Relaxed structures: Pnnm FeSe2(101) on I-4 ZnGa2Te4(100)

2 cells of FeSe2(101) on 1 of ZnGa2Te4(100), with [10-1] along [010]; the film is strained by +2.9% and +0.3% in the plane and −0.4% along its normal. The learned potential PET-MAD placed the film on the substrate, for up to three pairs of terminations. DFT then relaxed up to 6 Å on each side of the interface, with the rest of the substrate held and the rest of the film rigid, and the same atoms of each slab alone.

The strained slab of Pnnm FeSe2(101) alone (32 Fe and 64 Se atoms), relaxed in r2SCAN+rVV10:
96
Lattice="5.9775 0 0 0 11.8225 0 0 0 34.56" pbc="T T F"
Se 0.891 2.291 6.802
Se 3.88 3.627 6.802
Se 0.892 8.202 6.802
Se 3.881 9.538 6.801
Fe 4.784 1.573 7.492
Fe 1.795 4.344 7.492
Fe 4.784 7.485 7.492
Fe 1.796 10.255 7.492
Se 2.576 0.691 7.842
Se 5.566 5.226 7.841
Se 2.577 6.602 7.842
Se 5.566 11.138 7.841
Se 4.84 2.268 9.608
Se 1.851 3.65 9.608
Se 4.84 8.179 9.608
Se 1.851 9.561 9.608
Fe 2.706 1.485 10.17
Fe 5.696 4.433 10.168
Fe 2.706 7.396 10.17
Fe 5.696 10.344 10.168
Se 0.528 0.7 10.764
Se 3.517 5.218 10.763
Se 0.528 6.611 10.764
Se 3.517 11.13 10.763
Se 2.731 2.251 12.406
Se 5.722 3.666 12.403
Se 2.731 8.162 12.406
Se 5.722 9.578 12.403
Fe 0.555 1.48 13.009
Fe 3.547 4.436 13.008
Fe 0.555 7.391 13.009
Fe 3.547 10.347 13.008
Se 4.359 0.707 13.612
Se 1.369 5.203 13.609
Se 4.359 6.618 13.612
Se 1.369 11.114 13.609
Se 0.584 2.251 15.254
Se 3.575 3.666 15.251
Se 0.584 8.162 15.254
Se 3.575 9.578 15.251
Fe 4.385 1.48 15.856
Fe 1.4 4.436 15.855
Fe 4.385 7.391 15.856
Fe 1.4 10.347 15.855
Se 2.212 0.707 16.459
Se 5.2 5.203 16.457
Se 2.212 6.618 16.459
Se 5.2 11.114 16.457
Se 4.414 2.251 18.102
Se 1.427 3.666 18.098
Se 4.414 8.162 18.102
Se 1.427 9.578 18.098
Fe 2.238 1.48 18.704
Fe 5.23 4.436 18.703
Fe 2.238 7.391 18.704
Fe 5.23 10.347 18.703
Se 0.065 0.707 19.307
Se 3.053 5.203 19.304
Se 0.065 6.618 19.307
Se 3.053 11.114 19.304
Se 2.267 2.251 20.949
Se 5.258 3.666 20.946
Se 2.267 8.162 20.949
Se 5.258 9.578 20.946
Fe 0.091 1.48 21.551
Fe 3.083 4.436 21.55
Fe 0.091 7.391 21.551
Fe 3.083 10.347 21.55
Se 3.895 0.707 22.154
Se 0.906 5.203 22.152
Se 3.895 6.618 22.154
Se 0.906 11.114 22.152
Se 0.108 2.259 23.791
Se 3.098 3.651 23.789
Se 0.108 8.171 23.791
Se 3.098 9.562 23.789
Fe 3.91 1.477 24.397
Fe 0.923 4.431 24.396
Fe 3.91 7.388 24.397
Fe 0.923 10.343 24.396
Se 1.755 0.694 24.941
Se 4.745 5.215 24.942
Se 1.755 6.605 24.941
Se 4.745 11.126 24.942
Se 4.043 2.26 26.711
Se 1.054 3.646 26.708
Se 4.043 8.171 26.711
Se 1.054 9.557 26.708
Fe 1.829 1.379 27.065
Fe 4.819 4.529 27.066
Fe 1.829 7.29 27.065
Fe 4.819 10.441 27.066
Se 5.683 0.683 27.769
Se 2.693 5.223 27.768
Se 5.683 6.594 27.769
Se 2.693 11.134 27.768
